Relaxed structures: Fm-3m CaS(100) on I41/amd Mg2NF(001)

1 cell of CaS(100) on 1 of Mg2NF(001), with [01-1] along [100]; the film is strained by +3.4% and +3.4% in the plane and −1.1% along its normal. The learned potential PET-MAD placed the film on the substrate, for up to three pairs of terminations. DFT then relaxed up to 6 Å on each side of the interface, with the rest of the substrate held and the rest of the film rigid, and the same atoms of each slab alone.

The interface (7 Ca, 8 F, 16 Mg, 8 N and 7 S atoms), relaxed in r2SCAN+rVV10:
46
Lattice="4.1561 0 0 0 4.1561 0 0 0 50.4" pbc="T T F"
Mg 2.074 2.078 6.634
F 4.154 2.078 6.696
N 2.074 0 6.964
Mg 4.153 4.154 7.222
Mg 2.076 4.155 9.061
N 4.155 0 9.437
F 2.077 2.076 9.494
Mg 4.154 2.077 9.826
Mg 0 0 11.568
F 2.078 0 11.937
N 0 2.078 11.937
Mg 2.078 2.078 12.306
Mg 0 2.078 14.065
F 0 0 14.434
N 2.078 2.078 14.434
Mg 2.078 0 14.802
Mg 2.078 2.078 16.561
N 2.078 0 16.93
F 0 2.078 16.93
Mg 0 0 17.299
Mg 2.078 0 19.058
N 0 0 19.427
F 2.078 2.078 19.427
Mg 0 2.078 19.796
Mg 0.002 0 21.603
N 0.003 2.079 21.886
F 2.081 0.001 22.072
Mg 2.081 2.079 22.232
F 0.004 0.001 23.881
Mg 0.002 2.079 24.04
Mg 2.066 0.001 24.521
N 2.083 2.079 24.453
S 0.044 0.001 26.878
Ca 2.114 2.079 26.933
Ca 0.049 0.002 29.718
S 2.127 2.08 29.732
S 0.051 0.002 32.53
Ca 2.129 2.08 32.53
Ca 0.051 0.002 35.341
S 2.129 2.08 35.341
S 0.051 0.002 38.153
Ca 2.129 2.08 38.153
S 2.127 2.079 40.95
Ca 0.052 0.001 40.981
Ca 2.131 2.076 43.701
S 0.052 0 43.787

The strained slab of Fm-3m CaS(100) alone (7 Ca and 7 S atoms), relaxed in r2SCAN+rVV10:
14
Lattice="4.1561 0 0 0 4.1561 0 0 0 30.24" pbc="T T F"
S 0.059 0.002 6.673
Ca 2.136 2.078 6.76
Ca 0.059 0.003 9.481
S 2.136 2.08 9.512
S 0.059 0.004 12.31
Ca 2.137 2.082 12.31
Ca 0.059 0.004 15.121
S 2.137 2.082 15.121
S 0.059 0.004 17.932
Ca 2.137 2.082 17.932
S 2.135 2.081 20.73
Ca 0.06 0.003 20.761
Ca 2.139 2.078 23.48
S 0.06 0.002 23.567
